Relaxed point defects in AlIn3P4 (I-42m)

Each is one defect in a periodic cell, named by the atoms that it adds and removes. Nearby atoms may have rearranged, and its site needn't be the most stable one. Unless it was free, the lattice is the bulk crystal's, which may come from another functional.

One interstitial Al atom (Al7In18P24, charge +3), relaxed in r2SCAN:
49
Lattice="2.8976 -8.6927 -5.7853 2.8976 8.6927 -5.7853 8.6927 -2.8976 5.7853" pbc="T T T"
In 5.827 -2.874 -8.646
P 7.337 -1.501 -7.15
P 4.308 1.556 -7.163
P 4.33 -4.225 -7.104
Al 8.706 -2.864 -5.8
In 5.811 0.016 -5.801
Al 3.021 2.92 -5.767
Al 2.913 -8.656 -5.74
In 5.813 -5.793 -5.736
Al 2.927 -2.9 -5.731
P 4.289 -7.298 -4.378
P 7.384 -4.262 -4.406
P 4.288 -1.48 -4.387
P 10.109 -1.543 -4.418
P 7.307 1.57 -4.442
P 4.29 4.312 -4.376
P 13.165 -4.22 -4.342
In 8.704 0.019 -3.078
In 5.783 -2.948 -2.95
In 5.794 -8.677 -2.88
In 2.942 -5.768 -2.872
In 11.627 -2.846 -2.87
In 5.808 2.915 -2.907
In 8.68 -5.738 -2.818
In 2.93 -0.061 -2.8
P 7.196 -7.174 -1.376
P 4.46 -4.385 -1.361
P 10.308 -4.44 -1.386
P 4.419 1.419 -1.394
P 7.145 4.47 -1.415
P 10.205 -10.235 -1.338
P 1.343 -1.369 -1.334
P 7.24 -1.322 -1.323
P 10.171 1.351 -1.315
In 8.714 -8.671 0.022
Al 5.818 -5.794 -0.028
In 8.713 -3.091 0.021
In 2.92 -2.884 0.016
Al 5.7 0.015 0
Al 8.711 0.014 0.015
In 8.709 3.131 0.015
P 7.241 1.35 1.34
P 10.235 -7.166 1.41
P 7.128 -4.448 1.428
P 4.416 -1.353 1.397
P 10.182 -1.322 1.352
In 8.749 -5.745 2.862
In 5.793 -2.853 2.892
In 8.714 0.021 3.108

One interstitial In atom (Al6In19P24, charge +3), loosely relaxed in r2SCAN:
49
Lattice="2.8976 -8.6927 -5.7853 2.8976 8.6927 -5.7853 8.6927 -2.8976 5.7853" pbc="T T T"
Al 5.802 0.016 -11.545
In 5.819 -2.888 -8.663
In 8.668 0 -8.682
P 7.321 -1.516 -7.163
P 4.299 1.525 -7.184
P 4.321 -4.232 -7.122
In 5.79 -5.814 -5.761
Al 2.905 -2.915 -5.768
Al 8.686 -2.883 -5.817
In 5.795 -0.008 -5.811
Al 3.044 2.903 -5.785
In 5.804 5.778 -5.781
P 7.279 1.558 -4.457
P 4.272 -7.315 -4.398
P 7.357 -4.287 -4.438
P 13.158 -4.232 -4.353
P 10.097 -1.566 -4.445
P 4.261 -1.507 -4.418
P 4.287 4.293 -4.379
In 8.693 0.005 -3.119
In 5.726 -3.007 -3.014
In 2.915 -5.796 -2.894
In 11.609 -2.865 -2.892
In 5.798 2.899 -2.912
In 8.616 -5.726 -2.8
In 2.956 -0.111 -2.78
P 7.16 -7.193 -1.379
P 10.283 -4.453 -1.411
P 4.429 -4.417 -1.385
P 7.129 -1.394 -1.414
P 4.408 1.409 -1.402
P 10.246 1.394 -1.4
P 7.132 4.461 -1.43
P 10.189 -10.261 -1.349
P 1.343 -1.391 -1.344
In 8.697 -8.689 -0.002
Al 5.787 -5.812 -0.041
In 8.693 -3.11 -0.002
Al 5.655 0 -0.002
In 8.695 -0.006 -0.009
In 8.697 3.132 0.001
P 10.23 -7.186 1.372
P 7.106 -4.458 1.402
P 4.388 -1.377 1.39
P 10.254 -1.392 1.402
P 7.148 1.39 1.394
In 8.775 -5.72 2.796
In 5.779 -2.868 2.878
In 8.703 0.003 3.113

One interstitial In atom (Al6In19P24, charge +1), relaxed in r2SCAN:
49
Lattice="2.8976 -8.6927 -5.7853 2.8976 8.6927 -5.7853 8.6927 -2.8976 5.7853" pbc="T T T"
In 6.044 -2.75 -8.472
P 4.266 -4.305 -7.188
P 4.329 1.501 -7.206
P 7.445 -1.336 -7.027
Al 2.951 2.834 -5.872
In 5.814 -5.818 -5.8
Al 2.918 -2.911 -5.796
Al 2.917 8.617 -5.751
Al 8.679 -2.843 -5.715
In 11.535 0.013 -5.717
In 5.785 0.06 -5.709
P 4.28 -7.339 -4.43
P 7.323 -4.275 -4.412
P 13.131 -4.337 -4.379
P 4.287 -1.543 -4.409
P 7.352 1.556 -4.373
P 4.289 4.285 -4.431
P 10.076 -1.542 -4.328
In 5.859 -8.631 -2.921
In 2.94 -5.797 -2.925
In 8.721 -5.775 -2.899
In 5.811 -2.905 -2.893
In 11.625 -2.931 -2.881
In 2.904 -0.046 -2.893
In 8.673 -0.019 -2.874
In 5.749 2.866 -2.942
P 6.967 4.587 -1.532
P 7.204 -7.141 -1.378
P 4.439 -4.434 -1.395
P 10.248 -4.431 -1.378
P 1.363 -1.393 -1.396
P 7.169 -1.389 -1.371
P 4.43 1.357 -1.406
P 10.218 1.388 -1.422
P 10.051 -10.39 -1.224
In 8.512 3.11 -0.285
Al 5.802 -5.792 -0.013
In 2.922 -2.896 -0.038
In 8.701 -2.927 -0.012
Al 5.813 0.011 -0.03
P 4.425 -1.334 1.335
P 10.248 -7.181 1.363
P 7.165 -4.428 1.373
P 10.212 -1.411 1.391
P 7.182 1.389 1.361
In 10.05 1.509 1.495
In 8.71 -5.808 2.845
In 5.756 -2.891 2.8
In 8.488 -0.262 3.068

One interstitial In atom (Al6In19P24, charge +2, atomic moments summing to 0.6 μB), relaxed in r2SCAN:
49
Lattice="2.8976 -8.6927 -5.7853 2.8976 8.6927 -5.7853 8.6927 -2.8976 5.7853" pbc="T T T"
In 6.044 -2.744 -8.465
P 4.27 -4.297 -7.202
P 4.34 1.48 -7.228
P 7.45 -1.342 -7.037
Al 2.977 2.805 -5.904
In 5.818 -5.83 -5.801
Al 2.923 8.616 -5.757
Al 8.677 -2.851 -5.707
In 11.533 0.028 -5.725
In 5.789 0.052 -5.703
P 4.269 -7.335 -4.429
P 13.121 -4.356 -4.389
P 7.315 -4.281 -4.411
P 4.282 -1.544 -4.414
P 7.353 1.558 -4.378
P 4.255 4.283 -4.438
P 10.078 -1.533 -4.34
In 5.861 -8.619 -2.928
In 2.94 -5.785 -2.926
In 8.721 -5.767 -2.89
In 5.798 -2.912 -2.892
In 11.603 -2.938 -2.886
In 2.924 -0.032 -2.89
In 8.664 -0.024 -2.873
In 5.74 2.858 -2.942
P 6.976 4.57 -1.522
P 7.201 -7.135 -1.383
P 4.428 -4.431 -1.383
P 10.235 -4.419 -1.37
P 1.37 -1.376 -1.403
P 7.166 -1.394 -1.378
P 4.441 1.355 -1.393
P 10.215 1.383 -1.397
P 10.052 -10.386 -1.226
In 8.502 3.097 -0.28
Al 5.806 -5.786 -0.014
Al 11.595 -5.797 -0.015
In 2.917 -2.877 -0.047
In 8.686 -2.913 -0.012
Al 5.824 -0.005 -0.03
P 4.425 -1.337 1.343
P 10.242 -7.178 1.365
P 7.173 -4.432 1.379
P 10.223 -1.376 1.387
P 7.211 1.373 1.38
In 10.055 1.506 1.498
In 5.759 -2.899 2.798
In 8.722 -5.796 2.858
In 8.499 -0.265 3.093

P in place of one In atom (Al6In17P25, charge +2), relaxed in r2SCAN:
48
Lattice="2.8976 -8.6927 -5.7853 2.8976 8.6927 -5.7853 8.6927 -2.8976 5.7853" pbc="T T T"
In 5.806 -2.896 -8.676
In 8.718 0 -8.612
P 4.444 1.682 -7.346
P 4.282 -4.284 -7.18
P 7.333 -1.541 -7.159
Al 2.982 -2.929 -5.759
Al 8.708 -2.913 -5.781
In 5.862 0.027 -5.812
Al 8.661 2.825 -5.81
Al 2.932 2.967 -5.841
In 5.713 5.792 -5.818
In 5.791 -5.74 -5.746
Al 14.412 -2.852 -5.748
In 11.624 -0.077 -5.738
P 7.355 -4.279 -4.378
P 13.116 -4.293 -4.407
P 4.275 -1.464 -4.435
P 10.055 -1.55 -4.37
P 7.298 1.534 -4.374
P 4.267 4.265 -4.4
P 4.126 -7.147 -4.204
In 5.777 -2.894 -2.974
P 2.898 -5.784 -2.888
In 8.75 -5.801 -2.878
In 11.619 -2.919 -2.913
In 2.882 0.031 -2.906
In 8.647 -0.039 -2.884
In 5.762 2.901 -2.854
In 8.674 5.788 -2.907
In 11.546 2.906 -2.838
P 4.261 -4.561 -1.566
P 10.236 -10.205 -1.421
P 7.102 -1.416 -1.374
P 1.337 -1.3 -1.367
P 10.176 1.359 -1.392
P 7.166 4.423 -1.382
P 7.237 -7.175 -1.334
P 10.27 -4.443 -1.329
P 4.368 1.377 -1.342
In 8.693 -2.902 -0.019
Al 5.764 -0.004 -0.004
In 8.666 2.889 0.001
P 7.146 -4.437 1.331
P 4.376 -1.386 1.343
P 10.27 -1.368 1.293
P 7.16 1.348 1.372
P 10.376 -7.311 1.57
In 8.736 -0.003 2.833

P in place of one In atom (Al6In17P25, charge +1, atomic moments summing to 0.5 μB), loosely relaxed in r2SCAN:
48
Lattice="2.8976 -8.6927 -5.7853 2.8976 8.6927 -5.7853 8.6927 -2.8976 5.7853" pbc="T T T"
In 5.798 -2.899 -8.664
P 5.791 2.891 -8.681
In 8.718 -0.011 -8.647
P 4.413 1.637 -7.272
P 4.267 -4.277 -7.162
P 7.338 -1.539 -7.158
Al 2.924 -2.905 -5.77
Al 8.711 -2.905 -5.778
In 5.843 0.016 -5.798
Al 8.661 2.844 -5.817
Al 2.931 2.936 -5.825
In 5.736 5.772 -5.822
In 5.778 -5.769 -5.744
Al 14.456 -2.862 -5.744
In 11.629 -0.015 -5.742
P 7.342 -4.274 -4.392
P 13.121 -4.284 -4.401
P 4.266 -1.487 -4.428
P 10.068 -1.528 -4.386
P 7.309 1.531 -4.381
P 4.264 4.264 -4.392
P 4.193 -7.225 -4.244
In 5.759 -2.917 -2.951
In 8.732 -5.793 -2.886
In 11.63 -2.885 -2.906
In 2.886 0.019 -2.902
In 8.665 -0.028 -2.882
In 5.774 2.897 -2.863
In 11.558 2.914 -2.879
In 8.684 5.791 -2.897
P 4.286 -4.557 -1.526
P 10.232 -10.209 -1.391
P 7.212 -7.172 -1.361
P 10.256 -4.414 -1.363
P 7.113 -1.41 -1.387
P 1.347 -1.326 -1.374
P 4.383 1.375 -1.352
P 10.201 1.364 -1.39
P 7.169 4.42 -1.376
In 8.686 -2.9 -0.014
Al 5.772 -0.01 -0.006
In 8.683 2.887 0.006
P 7.132 -4.428 1.336
P 4.396 -1.402 1.345
P 10.25 -1.368 1.322
P 7.16 1.351 1.375
P 10.308 -7.21 1.502
In 8.719 -0.005 2.86

In in place of one P atom (Al6In19P23, charge -2), loosely relaxed in r2SCAN:
48
Lattice="2.8976 -8.6927 -5.7853 2.8976 8.6927 -5.7853 8.6927 -2.8976 5.7853" pbc="T T T"
In 5.801 -2.837 -8.701
In 8.744 -0.007 -8.614
In 5.782 2.94 -8.605
P 4.294 -4.199 -7.197
P 7.352 -1.569 -7.111
P 4.218 1.549 -7.096
In 5.849 -5.746 -5.761
Al 2.921 -2.874 -5.79
Al 8.74 -2.896 -5.758
In 5.811 0.005 -5.802
P 13.044 -4.312 -4.459
In 4.196 -7.39 -4.446
P 7.407 -4.228 -4.375
P 4.288 -1.51 -4.394
P 10.116 -1.505 -4.405
P 7.354 1.535 -4.433
P 4.25 4.283 -4.413
In 8.683 -5.811 -2.86
In 5.8 -2.923 -2.892
In 11.625 -2.883 -2.891
In 2.901 0.007 -2.87
In 8.698 -0.011 -2.911
In 5.806 2.897 -2.94
P 10.151 -10.245 -1.467
P 1.33 -1.426 -1.461
P 10.241 -4.408 -1.381
P 7.177 -1.37 -1.388
P 4.478 1.385 -1.424
P 10.2 1.369 -1.387
P 7.165 4.42 -1.405
P 7.236 -7.186 -1.301
P 4.423 -4.371 -1.317
Al 11.462 5.689 -0.15
In 8.792 -8.686 0.035
Al 5.82 -5.788 -0.028
In 2.871 -2.851 0.004
In 8.7 -2.898 0
Al 5.779 -0.017 -0.017
Al 11.543 0 0.03
In 8.623 2.851 0.007
P 10.245 -7.112 1.384
P 7.163 -4.432 1.359
P 4.431 -1.383 1.361
P 10.19 -1.362 1.415
P 7.126 1.335 1.399
In 8.673 -5.827 2.833
In 5.763 -2.909 2.819
In 8.691 0.022 2.938

In in place of one P atom (Al6In19P23, charge -1, atomic moments summing to 0.6 μB), loosely relaxed in r2SCAN:
48
Lattice="2.8976 -8.6927 -5.7853 2.8976 8.6927 -5.7853 8.6927 -2.8976 5.7853" pbc="T T T"
In 5.797 -2.844 -8.726
In 8.722 0.064 -8.509
In 5.819 2.89 -8.479
P 4.31 -4.208 -7.209
P 7.324 -1.555 -7.123
P 4.212 1.506 -7.086
In 5.914 -5.721 -5.811
Al 2.94 -2.906 -5.784
Al 8.742 -2.883 -5.775
In 5.797 -0.019 -5.761
In 4.203 -7.361 -4.544
P 13.026 -4.322 -4.467
P 7.413 -4.213 -4.384
P 4.274 -1.532 -4.374
P 10.105 -1.511 -4.398
P 7.358 1.522 -4.432
P 4.254 4.28 -4.427
In 5.818 2.906 -2.959
In 8.71 -5.792 -2.879
In 5.812 -2.916 -2.892
In 11.607 -2.911 -2.892
In 2.896 0.015 -2.877
In 8.687 -0.021 -2.896
P 10.136 -10.229 -1.492
P 1.326 -1.422 -1.472
P 4.491 1.391 -1.451
P 10.244 -4.429 -1.358
P 7.165 -1.377 -1.367
P 10.206 1.358 -1.397
P 7.157 4.432 -1.418
P 7.264 -7.14 -1.282
P 4.453 -4.359 -1.291
Al 11.409 5.667 -0.183
In 8.78 -8.714 0.039
Al 5.833 -5.777 0.013
In 8.704 -2.899 0.005
In 2.845 -2.846 -0.004
Al 5.767 0.001 -0.02
Al 11.545 0.001 0.024
In 8.62 2.848 -0.025
P 10.307 -7.206 1.401
P 7.175 -4.416 1.387
P 10.196 -1.361 1.405
P 4.345 -1.311 1.362
P 7.129 1.342 1.385
In 8.699 -5.862 2.828
In 5.722 -2.874 2.804
In 8.697 0.028 2.919

P in place of one Al atom (Al15In48P65, charge +2), relaxed in r2SCAN:
128
Lattice="0 -11.5903 -11.5706 -11.5903 0 -11.5706 11.5903 0 -11.5706" pbc="T T T"
P -1.533 -10.054 -30.284
In 0 -11.584 -28.905
Al 2.891 -8.698 -28.927
P -4.268 -10.067 -27.543
P 1.529 -10.06 -27.542
P -1.517 -7.317 -27.542
In -2.891 -11.584 -26.031
In 0.001 -8.694 -26.03
In 5.785 -8.695 -26.037
In 2.898 -5.805 -26.036
P -7.141 -10.221 -24.519
P -1.361 -10.223 -24.524
P 4.426 -10.22 -24.527
P -4.425 -7.161 -24.514
P 1.371 -7.162 -24.525
P -1.36 -4.444 -24.519
In -2.888 -8.696 -23.153
Al -5.769 -11.587 -23.136
Al 0.001 -11.587 -23.134
Al 5.772 -11.587 -23.136
In 2.892 -8.698 -23.147
In 8.674 -8.673 -23.091
Al -5.794 -5.793 -23.137
Al 0.006 -5.816 -23.133
Al 5.795 -5.791 -23.129
In 2.919 -2.909 -23.087
P -10.299 -10.295 -21.837
P -4.416 -10.212 -21.759
P 1.373 -10.218 -21.758
P 7.149 -10.213 -21.763
P -7.178 -7.178 -21.756
P -1.37 -7.169 -21.757
P 4.42 -7.169 -21.767
P -4.408 -4.409 -21.757
P 1.378 -4.436 -21.763
P -1.287 -1.285 -21.836
In -2.891 -11.588 -20.254
In 2.895 -11.589 -20.255
In -5.782 -8.692 -20.252
In 0.005 -8.695 -20.253
In -2.891 -5.802 -20.252
In 8.684 -11.523 -20.244
In 5.781 -8.676 -20.237
In 11.526 -8.681 -20.245
In 2.913 -5.806 -20.236
In 8.679 -5.778 -20.238
In 0.067 -2.902 -20.243
In 5.812 -2.908 -20.236
In 2.908 -0.059 -20.244
P -7.345 -10.058 -18.766
P -10.059 -7.345 -18.768
P -1.527 -4.238 -18.766
P -4.243 -1.526 -18.767
P -1.532 -10.054 -18.74
P 4.261 -10.061 -18.739
P -4.257 -7.326 -18.731
P 1.528 -7.325 -18.739
P 7.325 -7.321 -18.737
P -7.329 -4.259 -18.733
P 4.266 -4.261 -18.735
P 1.533 -1.526 -18.712
In 0.003 -11.588 -17.398
In 5.797 -11.582 -17.366
Al 2.908 -8.68 -17.359
In -5.794 -5.793 -17.369
In 0.005 -5.791 -17.367
In 5.797 -5.791 -17.361
Al -2.889 -2.885 -17.357
Al 8.685 -2.905 -17.359
Al -2.888 -8.697 -17.346
Al 8.681 -8.675 -17.336
Al 2.911 -2.905 -17.335
P -4.249 -10.066 -15.95
P 1.524 -10.067 -15.996
P -7.321 -7.322 -15.986
P -1.522 -7.333 -15.951
P 4.272 -7.316 -15.974
P -10.063 -4.253 -15.953
P -4.265 -4.263 -15.987
P 1.52 -4.266 -15.972
P 7.323 -4.267 -15.972
P -7.336 -1.521 -15.952
P -1.526 -1.522 -15.973
P 4.272 -1.515 -15.971
In 2.911 -11.527 -14.471
In 0.062 -8.68 -14.473
In 5.81 -8.675 -14.475
In -2.896 -5.781 -14.467
In 2.912 -5.779 -14.475
In 8.683 -5.805 -14.473
In -5.782 -2.892 -14.467
In 0.001 -2.889 -14.462
In 5.784 -2.908 -14.473
In 11.534 -2.907 -14.472
In 8.685 -0.06 -14.47
In 2.893 0 -14.461
P -4.421 -7.168 -12.96
P -7.17 -4.414 -12.959
P -1.371 -4.421 -12.958
P -4.424 -1.365 -12.957
P 1.362 -1.361 -12.954
P -1.286 -10.301 -12.875
P 1.363 -7.139 -12.949
P 4.427 -4.424 -12.945
P 7.145 -1.363 -12.947
P -10.301 -1.284 -12.876
P 0.003 -11.586 -11.571
In 2.914 -8.672 -11.642
Al -0.004 -5.767 -11.566
In -2.89 -2.886 -11.577
In 2.89 -2.889 -11.584
In 8.68 -2.911 -11.64
P -1.376 -7.147 -10.194
P -4.418 -4.415 -10.197
P 1.374 -4.417 -10.19
P -7.145 -1.369 -10.191
P -1.369 -1.367 -10.189
P 4.42 -1.374 -10.189
In 2.896 -5.783 -8.684
In -0.001 -2.892 -8.685
In 5.788 -2.894 -8.683
P -1.526 -4.259 -7.169
P -4.258 -1.523 -7.168
P 1.535 -1.533 -7.172
In -0.002 -5.794 -5.797
Al 2.893 -2.889 -5.777
In -5.793 -0.001 -5.795
P -1.518 -1.519 -4.424
